Relaxed structures: Fm-3m NaF(100) on P-4m2 InGaSb2(001) [zincblende (100)]

4 cells of NaF(100) on 2 of InGaSb2(001), with [01-1] along [110]; the film is strained by −2.2% and −2.2% in the plane and +1.0% along its normal. The learned potential PET-MAD placed the film on the substrate, for up to three pairs of terminations. DFT then relaxed up to 6 Å on each side of the interface, with the rest of the substrate held and the rest of the film rigid, and the same atoms of each slab alone.

The interface (32 F, 8 Ga, 8 In, 32 Na and 16 Sb atoms), relaxed in r2SCAN+rVV10:
96
Lattice="4.4447 4.4447 0 -4.4447 4.4447 0 0 0 56" pbc="T T F"
Ga 2.224 2.224 6.954
Sb -2.216 4.168 6.961
Sb 2.224 4.727 6.965
In 0.003 0.003 8.747
In 0 4.449 8.75
Sb 0.005 2.225 10.482
Sb -0.005 6.671 10.482
Ga -2.222 2.222 11.95
Ga 2.222 2.222 11.95
Sb -2.222 4.445 13.436
Sb 2.222 4.445 13.436
In 0 0 15.144
In 0 4.445 15.144
Sb 0 2.222 16.851
Sb 0 6.667 16.851
Ga -2.222 2.222 18.338
Ga 2.222 2.222 18.338
Sb -2.222 4.445 19.825
Sb 2.222 4.445 19.825
In 0 0 21.532
In 0 4.445 21.532
Sb 0 2.222 23.24
Sb 0 6.667 23.24
Ga -2.222 2.222 24.726
Ga 2.222 2.222 24.726
Sb -2.221 4.439 26.204
Sb 2.224 4.45 26.204
In -4.443 4.443 27.909
In 0.002 4.444 27.909
Sb 0.292 2.221 29.669
Sb -0.284 6.666 29.672
Ga -2.218 2.218 30.172
F 2.231 6.655 32.283
Na 2.233 4.365 32.799
Na -2.212 4.5 32.801
Na 0.055 2.21 32.859
Na -0.036 6.655 32.86
F 0.01 4.433 32.971
F -2.213 6.655 33.041
F 0.011 8.877 32.971
F -0.017 2.211 35.218
Na -4.432 4.433 35.208
F -2.21 4.403 35.203
Na 0.013 4.433 35.207
F 2.235 4.464 35.202
Na -2.21 6.656 35.238
F 0.042 6.656 35.217
Na -2.21 2.211 35.303
Na 0.016 2.213 37.535
F -4.43 4.436 37.532
Na -2.207 4.438 37.533
F 0.015 4.436 37.532
Na 2.237 4.434 37.532
F -2.208 6.658 37.534
Na 0.013 6.659 37.536
F -2.208 2.214 37.56
Na -2.206 2.214 39.846
F 0.016 2.214 39.846
Na -4.428 4.436 39.846
F -2.206 4.436 39.846
Na 0.016 4.436 39.846
F 2.239 4.436 39.846
Na -2.206 6.658 39.846
F 0.016 6.658 39.846
F -2.206 2.214 42.141
Na 0.016 2.214 42.141
F -4.428 4.436 42.141
Na -2.206 4.436 42.141
F 0.016 4.436 42.141
Na 2.239 4.436 42.141
F -2.206 6.658 42.141
Na 0.016 6.658 42.141
Na -2.206 2.214 44.435
F 0.016 2.214 44.435
Na -4.428 4.436 44.435
F -2.206 4.436 44.435
Na 0.016 4.436 44.435
F 2.239 4.436 44.435
Na -2.206 6.658 44.435
F 0.016 6.658 44.435
F -2.199 2.218 46.739
Na 0.022 2.217 46.747
F -4.421 4.44 46.739
Na -2.2 4.44 46.747
F 0.023 4.44 46.739
Na 2.244 4.44 46.747
F -2.199 6.662 46.739
Na 0.022 6.662 46.747
Na -2.206 2.212 49.036
Na -4.428 4.435 49.036
Na 0.016 4.435 49.036
Na -2.206 6.657 49.036
F 0.017 2.213 49.077
F -2.205 4.435 49.077
F 2.239 4.435 49.077
F 0.017 6.658 49.077

The strained slab of Fm-3m NaF(100) alone (32 F and 32 Na atoms), relaxed in r2SCAN+rVV10:
64
Lattice="4.4447 4.4447 0 -4.4447 4.4447 0 0 0 30.24" pbc="T T F"
F -2.201 2.212 7.049
F -4.424 4.435 7.045
F 0.021 4.435 7.045
F -2.201 6.657 7.049
Na 0.02 2.213 7.064
Na -2.202 4.434 7.062
Na 2.243 4.436 7.063
Na 0.022 6.657 7.064
Na -2.202 2.213 9.367
F 0.02 2.213 9.366
Na -4.424 4.435 9.358
F -2.202 4.435 9.365
Na 0.02 4.435 9.359
F 2.243 4.435 9.365
Na -2.202 6.658 9.363
F 0.021 6.658 9.366
F -2.201 2.213 11.673
Na 0.021 2.213 11.673
F -4.424 4.436 11.672
Na -2.202 4.436 11.673
F 0.021 4.436 11.672
Na 2.243 4.435 11.673
F -2.201 6.658 11.674
Na 0.02 6.658 11.673
Na -2.201 2.214 13.981
F 0.022 2.214 13.981
Na -4.423 4.436 13.981
F -2.201 4.436 13.981
Na 0.022 4.436 13.981
F 2.244 4.436 13.981
Na -2.201 6.658 13.981
F 0.022 6.658 13.981
F -2.201 2.214 16.276
Na 0.022 2.214 16.276
F -4.423 4.436 16.276
Na -2.201 4.436 16.276
F 0.022 4.436 16.276
Na 2.244 4.436 16.276
F -2.201 6.658 16.276
Na 0.022 6.658 16.276
Na -2.201 2.214 18.571
F 0.022 2.214 18.571
Na -4.423 4.436 18.571
F -2.201 4.436 18.571
Na 0.022 4.436 18.571
F 2.244 4.436 18.571
Na -2.201 6.658 18.571
F 0.022 6.658 18.571
F -2.194 2.218 20.874
Na 0.027 2.217 20.882
F -4.416 4.44 20.874
Na -2.195 4.44 20.882
F 0.028 4.44 20.874
Na 2.25 4.44 20.882
F -2.194 6.662 20.874
Na 0.027 6.662 20.882
Na -2.201 2.212 23.172
F 0.022 2.213 23.212
Na -4.423 4.435 23.172
F -2.2 4.435 23.212
Na 0.021 4.435 23.172
F 2.244 4.435 23.212
Na -2.201 6.657 23.172
F 0.022 6.658 23.212

The interface (32 F, 8 Ga, 8 In, 32 Na and 16 Sb atoms), relaxed in r2SCAN+rVV10:
96
Lattice="4.4447 4.4447 0 -4.4447 4.4447 0 0 0 56" pbc="T T F"
In -0.002 0.01 7.021
Sb -0.004 2.684 7.172
Sb -0.002 6.226 7.171
Ga -2.228 2.229 8.717
Ga 2.219 2.226 8.716
Sb 2.245 4.449 10.244
Sb -2.244 4.451 10.245
In 0 0 11.942
In 0 4.445 11.942
Sb 0 2.222 13.65
Sb 0 6.667 13.65
Ga -2.222 2.222 15.136
Ga 2.222 2.222 15.136
Sb -2.222 4.445 16.623
Sb 2.222 4.445 16.623
In 0 0 18.33
In 0 4.445 18.33
Sb 0 2.222 20.038
Sb 0 6.667 20.038
Ga -2.222 2.222 21.524
Ga 2.222 2.222 21.524
Sb -2.222 4.445 23.011
Sb 2.222 4.445 23.011
In 0 0 24.719
In 0 4.445 24.719
Sb -0.005 2.241 26.42
Sb -0.005 6.648 26.42
Ga 2.217 2.223 27.924
Ga 2.217 6.665 27.925
Sb -2.658 4.444 29.465
Sb 2.641 4.444 29.47
In -0.01 4.441 30.024
F -0.024 4.441 32.412
Na -0.028 2.166 32.806
Na -2.297 4.442 32.772
Na 2.242 4.442 32.778
Na -0.03 6.718 32.803
F 2.193 2.219 32.878
F 2.193 6.664 32.878
F 4.417 4.442 32.95
F -0.031 2.242 35.135
Na 2.192 2.22 35.136
F -2.229 4.442 35.131
F 2.169 4.442 35.132
F -0.031 6.642 35.134
Na 2.192 6.664 35.136
Na -0.03 4.441 35.177
Na 4.415 4.441 35.164
Na -0.034 2.22 37.454
F 2.189 2.22 37.451
Na -2.255 4.443 37.455
F -0.033 4.442 37.465
Na 2.188 4.443 37.455
F 4.411 4.442 37.453
Na -0.035 6.665 37.454
F 2.189 6.665 37.45
F -0.035 2.22 39.763
Na 2.188 2.22 39.763
F -2.257 4.443 39.763
Na -0.035 4.443 39.763
F 2.188 4.443 39.763
Na 4.41 4.443 39.763
F -0.035 6.665 39.763
Na 2.188 6.665 39.763
Na -0.035 2.22 42.058
F 2.188 2.22 42.058
Na -2.257 4.443 42.058
F -0.035 4.443 42.058
Na 2.188 4.443 42.058
F 4.41 4.443 42.058
Na -0.035 6.665 42.058
F 2.188 6.665 42.058
F -0.035 2.22 44.353
Na 2.188 2.22 44.353
F -2.257 4.443 44.353
Na -0.035 4.443 44.353
F 2.188 4.443 44.353
Na 4.41 4.443 44.353
F -0.035 6.665 44.353
Na 2.188 6.665 44.353
Na -0.029 2.224 46.664
F 2.194 2.224 46.657
Na -2.251 4.446 46.664
F -0.028 4.447 46.657
Na 2.193 4.446 46.664
F 4.417 4.447 46.657
Na -0.029 6.669 46.664
F 2.194 6.669 46.657
F -0.034 2.22 48.994
Na 2.188 2.219 48.954
F -2.256 4.442 48.994
Na -0.035 4.441 48.954
F 2.188 4.442 48.994
Na 4.41 4.441 48.954
F -0.034 6.664 48.994
Na 2.187 6.664 48.954
